Relaxed point defects in Y3IrO6 (R-3)

Each is one defect in a periodic cell, named by the atoms that it adds and removes. Nearby atoms may have rearranged, and its site needn't be the most stable one. Unless it was free, the lattice is the bulk crystal's, which may come from another functional.

Y in place of one O atom (Ir6O35Y19, charge -1), loosely relaxed in r2SCAN:
60
Lattice="4.8348 -8.3741 0 -4.8348 -8.3741 0 0 0 -9.9945" pbc="T T T"
O -1.196 -12.55 -9.455
O 1.841 -11.472 -9.339
O -0.642 -9.467 -9.298
O -3.62 -6.993 -9.106
O 0.698 -1.666 -9.034
Y -0.824 -14.574 -8.702
Y -2.433 -5.143 -8.487
Y 1.488 -3.698 -8.542
Y 0.737 -7.83 -8.429
Ir -0.021 -11.238 -8.334
Y 3.341 -10.049 -8.219
Y -2.512 -8.802 -8.143
O 2.872 -7.919 -7.854
O 1.719 -5.754 -7.864
O -0.756 -3.878 -7.778
O -1.228 -7.03 -7.616
O -1.836 -10.901 -7.388
O 0.47 -13.174 -7.299
O 1.107 -9.835 -7.307
Ir -0.063 -5.537 -6.769
O 3.668 -9.697 -6.051
O -3.047 -8.845 -6.034
Y 2.872 -6.805 -5.924
O 0.904 -4.062 -5.822
O 0.623 -7.168 -5.611
O -1.575 -5.311 -5.398
Y -2.149 -11.112 -5.214
Y 1.369 -9.433 -5.197
Ir 0.04 -16.662 -5.061
Y 0.702 -13.352 -4.999
O -1.633 -13.384 -4.862
Y -1.699 -7.558 -4.876
Y -0.833 -3.064 -4.882
O 1.843 -11.437 -4.464
O -0.711 -9.481 -4.382
O 2.932 -8.09 -4.13
O -3.617 -6.892 -3.976
Y 0.72 -5.482 -4.026
O 0.987 -2.268 -3.953
Ir 0.064 -11.179 -3.467
O -0.826 -6.937 -2.819
O -0.584 -4.031 -2.72
O 0.774 -12.853 -2.43
O 1.925 -5.936 -2.375
O -1.537 -10.918 -2.205
O 1.375 -9.681 -2.036
Y 2.696 -8.029 -1.925
Y 1.068 -2.154 -1.85
Y -3.194 -6.567 -1.808
Y -1.376 -12.959 -1.581
Y 2.442 -11.552 -1.501
Y -0.598 -8.927 -1.508
O -2.709 -8.609 -1.519
Ir 0.097 -5.594 -1.452
O 3.866 -9.882 -1.11
O -0.561 -14.993 -0.98
O 1.251 -4.07 -0.668
O -1.794 -5.285 -0.615
O 0.835 -7.331 -0.53
Ir -4.797 -8.406 -0.08

Y in place of one O atom (Ir6O35Y19, charge +2, atomic moments summing to 0.9 μB), loosely relaxed in r2SCAN:
60
Lattice="4.8348 -8.3741 0 -4.8348 -8.3741 0 0 0 -9.9945" pbc="T T T"
O 1.842 -11.515 -9.36
O -0.724 -9.499 -9.379
O -1.208 -12.837 -9.249
O 2.959 -8.03 -8.95
O -3.8 -6.954 -8.901
O 0.703 -1.776 -8.8
Y -2.367 -5.199 -8.534
Ir -0.004 -11.268 -8.364
Y 0.681 -8.08 -8.368
Y 3.384 -10.243 -8.243
Y -2.574 -8.771 -8.178
Y 1.54 -3.641 -8.238
O 1.584 -5.929 -7.976
Y -0.717 -14.618 -7.831
O -1.155 -7.035 -7.664
O -0.696 -3.935 -7.692
O 1.182 -9.912 -7.362
O 0.68 -12.931 -7.279
O -1.736 -10.819 -7.282
Ir -0.002 -5.609 -6.697
O 3.681 -9.787 -6.081
O -2.991 -8.67 -5.996
O -0.697 -14.919 -5.762
O 0.784 -7.235 -5.706
O 1.207 -4.194 -5.735
O -1.707 -5.306 -5.556
Y 1.57 -9.32 -5.294
Y -2.324 -10.705 -5.151
Y 0.917 -13.367 -5.094
Ir -4.82 -8.372 -5.015
Y -1.476 -7.413 -4.877
Y -0.789 -3.321 -4.9
O -1.077 -12.474 -4.467
Y 2.401 -5.912 -4.53
O 1.845 -11.36 -4.397
O -0.561 -9.443 -4.434
O 2.975 -8.121 -4.091
O -3.599 -6.972 -4.045
O 0.635 -1.748 -4.021
Ir 0.064 -11.101 -3.425
O -1.223 -6.987 -2.69
O -0.593 -3.843 -2.7
O 0.765 -12.835 -2.463
O -1.772 -10.74 -2.481
O 2.849 -5.993 -2.289
O 1.111 -9.825 -2.239
Y 2.632 -8.279 -2.039
Y -3.349 -6.593 -1.911
Y 0.841 -2.21 -1.852
Ir 0.023 -5.589 -1.77
Y -1.16 -12.511 -1.463
Y 2.431 -11.659 -1.489
Y -0.862 -8.86 -1.524
O 3.751 -9.848 -0.99
O -3.104 -8.619 -1.021
O 0.686 -7.434 -0.764
O -2.014 -5.335 -0.682
O 1.328 -4.147 -0.731
Ir 4.723 -8.212 -0.101
Y 2.17 -6.096 -0.107

Ir in place of one O atom (Ir7O35Y18, charge +1), loosely relaxed in r2SCAN:
60
Lattice="4.8348 -8.3741 0 -4.8348 -8.3741 0 0 0 -9.9945" pbc="T T T"
Ir 0.006 -16.733 -9.982
O -1.244 -12.303 -9.549
O 1.875 -11.463 -9.255
O -0.681 -9.4 -9.274
O -3.592 -6.941 -9.108
O 0.666 -1.662 -8.964
O 3.11 -8.064 -8.866
Y -0.639 -14.188 -8.687
Y 0.83 -7.856 -8.472
Y -2.236 -5.214 -8.508
Y 1.525 -3.737 -8.534
Ir 0.002 -11.13 -8.33
Y 3.351 -10.246 -8.06
Y -2.511 -8.768 -8.089
O -1.084 -7.032 -7.658
O -0.58 -3.946 -7.73
O 1.947 -5.911 -7.643
O 0.695 -12.944 -7.397
O -1.863 -10.863 -7.335
O 1.205 -9.758 -7.299
Ir 3.519 -7.407 -6.792
Ir 0.053 -5.62 -6.648
O 3.659 -10.004 -5.858
O -3.058 -8.737 -5.95
O -1.742 -5.369 -5.638
O 1.104 -4.23 -5.556
O 0.572 -7.231 -5.481
Y 0.842 -13.383 -5.252
Y -2.381 -10.815 -5.155
Y 1.542 -9.322 -5.161
Ir 4.755 -8.375 -5.022
Y -1.566 -7.488 -4.784
Y 2.281 -5.992 -4.719
Y -0.832 -3.445 -4.689
O -0.652 -9.551 -4.453
O 1.728 -11.485 -4.419
O -1.114 -12.657 -4.337
O -3.779 -6.917 -4.072
O 3.041 -8.105 -3.89
O 0.68 -1.849 -3.944
Ir -0.012 -11.184 -3.35
O -1.267 -7.051 -2.642
O 1.78 -5.948 -2.617
O -0.72 -3.837 -2.553
O 0.655 -12.814 -2.256
O -1.8 -10.864 -2.336
O 1.065 -9.76 -2.292
Y 2.439 -7.992 -1.79
Y -3.329 -6.505 -1.838
Y 0.8 -2.252 -1.815
Y -1.575 -12.958 -1.646
Ir -0.05 -5.605 -1.631
Y 2.307 -11.531 -1.406
Y -0.882 -8.939 -1.441
O -3.137 -8.641 -1.124
O -0.696 -15.02 -0.972
O 3.681 -9.754 -0.975
O -1.87 -5.252 -0.662
O 1.166 -4.192 -0.678
O 0.619 -7.361 -0.632

Ir in place of one O atom (Ir7O35Y18, charge -1), loosely relaxed in r2SCAN:
60
Lattice="4.8348 -8.3741 0 -4.8348 -8.3741 0 0 0 -9.9945" pbc="T T T"
O -1.199 -12.407 -9.468
O 1.917 -11.418 -9.263
O -0.649 -9.399 -9.281
O 2.983 -8.195 -9.224
O -3.623 -6.998 -9.082
O 0.674 -1.666 -8.979
Y -0.724 -14.385 -8.609
Y 0.88 -7.841 -8.469
Y -2.284 -5.198 -8.517
Y 1.529 -3.745 -8.515
Ir 0.034 -11.133 -8.337
Y 3.368 -10.155 -8.052
Y -2.483 -8.77 -8.117
O 1.797 -5.878 -7.765
O -0.618 -3.927 -7.778
O -1.109 -7.023 -7.702
O 0.688 -12.96 -7.464
O -1.833 -10.867 -7.366
O 1.223 -9.727 -7.291
Ir -0.012 -5.6 -6.686
Ir 3.46 -7.011 -6.445
O -3.023 -8.771 -5.983
O 3.672 -9.988 -5.875
O 1.072 -4.187 -5.652
O -1.8 -5.367 -5.646
O 0.502 -7.207 -5.486
Y 0.692 -13.461 -5.31
Y -2.344 -10.819 -5.201
Y 1.582 -9.272 -5.142
Ir -0.026 -0.053 -4.97
Y -1.614 -7.476 -4.796
Y -0.864 -3.438 -4.728
Y 2.13 -5.912 -4.604
O 1.672 -11.477 -4.485
O -0.652 -9.536 -4.41
O -1.154 -12.611 -4.265
O -3.714 -6.88 -4.042
O 0.776 -2.024 -3.94
O 2.999 -8.091 -3.842
Ir -0.001 -11.172 -3.317
O -1.229 -7.041 -2.653
O -0.728 -3.861 -2.586
O 1.819 -5.939 -2.469
O 1.101 -9.765 -2.258
O 0.682 -12.805 -2.233
O -1.727 -10.872 -2.203
Y -3.314 -6.515 -1.873
Y 0.862 -2.293 -1.843
Y 2.455 -8.007 -1.721
Y -1.503 -12.968 -1.569
Ir -0.046 -5.599 -1.611
Y 2.343 -11.532 -1.413
Y -0.847 -8.921 -1.439
O 3.776 -9.803 -1.115
O -3.056 -8.647 -1.103
O -0.633 -15.047 -1.028
O -1.89 -5.262 -0.668
O 1.173 -4.19 -0.651
O 0.582 -7.331 -0.618
Ir -4.81 -8.405 -0.068

Ir in place of one O atom (Ir7O35Y18, charge -3), loosely relaxed in r2SCAN:
60
Lattice="4.8348 -8.3741 0 -4.8348 -8.3741 0 0 0 -9.9945" pbc="T T T"
O -1.102 -12.256 -9.587
O 1.93 -11.412 -9.3
O -0.632 -9.377 -9.252
O 2.922 -8.36 -9.309
O -3.535 -7.058 -9.134
O 0.671 -1.689 -9.015
Y -0.452 -14.155 -8.7
Y -2.142 -5.223 -8.525
Y 1.573 -3.894 -8.451
Y 0.959 -7.67 -8.401
Ir 0.086 -11.087 -8.335
O 2.332 -5.93 -8.27
Y 3.365 -10.161 -8.053
Y -2.486 -8.816 -8.091
O -0.601 -3.887 -7.772
O -1.206 -7.077 -7.554
O 0.892 -12.877 -7.38
O -1.8 -10.898 -7.347
O 1.227 -9.655 -7.295
Ir -0.057 -5.594 -6.695
Ir 3.544 -6.973 -6.6
O -3.083 -8.803 -5.966
O 3.61 -10.052 -5.881
O 1.106 -4.181 -5.727
O 0.475 -7.212 -5.478
Y 0.67 -13.459 -5.204
Y -2.389 -10.821 -5.178
Y 1.559 -9.262 -5.158
Ir 4.708 -8.453 -4.994
O -2.084 -5.356 -4.965
Y -1.651 -7.442 -4.812
Y 2.145 -5.956 -4.71
Y -0.895 -3.518 -4.738
O 1.619 -11.375 -4.448
O -0.684 -9.543 -4.403
O -1.216 -12.604 -4.191
O -3.88 -7.02 -3.967
O 2.945 -8.068 -3.861
O 0.741 -2.062 -3.923
Ir -0.041 -11.147 -3.287
O -1.235 -7.085 -2.627
O -0.732 -3.859 -2.563
O 1.775 -5.949 -2.533
O 0.668 -12.814 -2.25
O -1.771 -10.863 -2.192
O 1.071 -9.742 -2.238
Y -3.322 -6.534 -1.902
Y 0.848 -2.313 -1.822
Y 2.423 -7.987 -1.696
Y -1.545 -12.98 -1.613
Ir -0.063 -5.607 -1.617
Y 2.324 -11.521 -1.446
Y -0.867 -8.93 -1.397
O 3.771 -9.786 -1.201
O -3.077 -8.652 -1.139
O -0.641 -15.024 -1.023
O -1.901 -5.251 -0.685
O 0.555 -7.318 -0.593
O 1.171 -4.211 -0.644
Ir 0.007 -0.042 -0.087

Ir in place of one O atom (Ir7O35Y18, charge -2, atomic moments summing to 1 μB), loosely relaxed in r2SCAN:
60
Lattice="4.8348 -8.3741 0 -4.8348 -8.3741 0 0 0 -9.9945" pbc="T T T"
O -1.137 -12.235 -9.611
O 1.908 -11.426 -9.301
O 2.94 -8.316 -9.253
O -0.63 -9.374 -9.244
O -3.531 -7.042 -9.149
O 0.663 -1.692 -9.014
Y -0.43 -14.109 -8.752
Y -2.139 -5.222 -8.518
Y 1.563 -3.888 -8.454
Y 0.933 -7.676 -8.397
Ir 0.066 -11.092 -8.332
Y 3.352 -10.177 -8.063
Y -2.496 -8.814 -8.098
O 2.42 -5.923 -8.093
O -0.611 -3.878 -7.738
O -1.207 -7.076 -7.556
O 0.865 -12.885 -7.363
O -1.82 -10.899 -7.341
O 1.219 -9.669 -7.296
Ir 3.598 -7.083 -6.659
Ir -0.058 -5.594 -6.699
O -3.095 -8.781 -5.962
O 3.624 -10.016 -5.872
O 1.106 -4.198 -5.699
O 0.5 -7.223 -5.508
Y 0.717 -13.432 -5.183
Y -2.408 -10.814 -5.17
Y 1.542 -9.275 -5.159
Ir 4.704 -8.409 -5.008
O -2.058 -5.365 -4.947
Y -1.625 -7.451 -4.811
Y 2.147 -5.972 -4.713
Y -0.892 -3.509 -4.736
O 1.633 -11.386 -4.45
O -0.682 -9.551 -4.425
O -1.218 -12.622 -4.216
O -3.887 -7.044 -3.966
O 2.955 -8.064 -3.874
O 0.697 -1.993 -3.935
Ir -0.043 -11.155 -3.308
O -1.234 -7.098 -2.624
O 1.766 -5.959 -2.563
O -0.722 -3.857 -2.567
O 0.669 -12.823 -2.271
O 1.066 -9.746 -2.26
O -1.79 -10.859 -2.245
Y -3.307 -6.54 -1.884
Y 0.834 -2.308 -1.819
Y -1.556 -12.974 -1.651
Y 2.423 -7.991 -1.695
Ir -0.063 -5.613 -1.623
Y 2.322 -11.526 -1.449
Y -0.87 -8.942 -1.395
O 3.753 -9.784 -1.17
O -3.082 -8.661 -1.13
O -0.649 -15.013 -1.016
O -1.891 -5.247 -0.68
O 0.568 -7.317 -0.586
O 1.175 -4.227 -0.645
Ir 0.006 -0.035 -0.076

Ir in place of one O atom (Ir7O35Y18, charge -4, atomic moments summing to 1 μB), loosely relaxed in r2SCAN:
60
Lattice="4.8348 -8.3741 0 -4.8348 -8.3741 0 0 0 -9.9945" pbc="T T T"
O -1.092 -12.238 -9.594
O 2.791 -8.514 -9.408
O 1.951 -11.42 -9.304
O -0.656 -9.37 -9.229
O -3.36 -6.827 -9.144
O 0.646 -1.748 -9.004
Y -0.379 -14.122 -8.699
Y -2.081 -5.164 -8.511
Y 1.598 -3.904 -8.451
Y 0.955 -7.691 -8.409
O 2.367 -5.974 -8.377
Ir 0.09 -11.074 -8.325
Y -2.549 -8.732 -8.158
Y 3.371 -10.146 -8.033
O -0.539 -3.858 -7.675
O -1.159 -7.062 -7.533
O -1.801 -10.876 -7.359
O 0.919 -12.827 -7.336
O 1.215 -9.668 -7.254
Ir 3.557 -6.968 -6.657
Ir -0.002 -5.6 -6.652
O -3.078 -8.774 -5.997
O 3.605 -10.02 -5.852
O 1.14 -4.182 -5.679
O 0.483 -7.228 -5.431
Y 0.69 -13.463 -5.17
Y -2.391 -10.804 -5.194
Y 1.546 -9.271 -5.126
Ir 4.718 -8.42 -4.999
O -2.067 -5.355 -5.033
Y -1.661 -7.439 -4.793
Y -0.871 -3.51 -4.754
Y 2.178 -5.976 -4.718
O 1.631 -11.392 -4.404
O -0.697 -9.549 -4.395
O -1.225 -12.615 -4.209
O 2.952 -8.052 -3.887
O -3.86 -7.017 -3.92
O 0.75 -2.02 -3.933
Ir -0.068 -11.165 -3.286
O -1.269 -7.093 -2.606
O 1.775 -5.972 -2.553
O -0.693 -3.92 -2.618
O 0.628 -12.853 -2.262
O 1.009 -9.746 -2.253
O -1.797 -10.872 -2.197
Y -3.336 -6.561 -1.774
Y 0.804 -2.287 -1.815
Y 2.417 -8.028 -1.701
Y -1.582 -12.996 -1.604
Ir -0.059 -5.626 -1.627
Y 2.317 -11.547 -1.496
O 3.664 -9.872 -1.509
Y -0.889 -8.94 -1.376
O -0.688 -15.018 -0.962
O -3.069 -8.663 -1.015
O -1.864 -5.206 -0.701
O 0.535 -7.338 -0.593
O 1.155 -4.209 -0.647
Ir 4.767 -8.442 -0.022
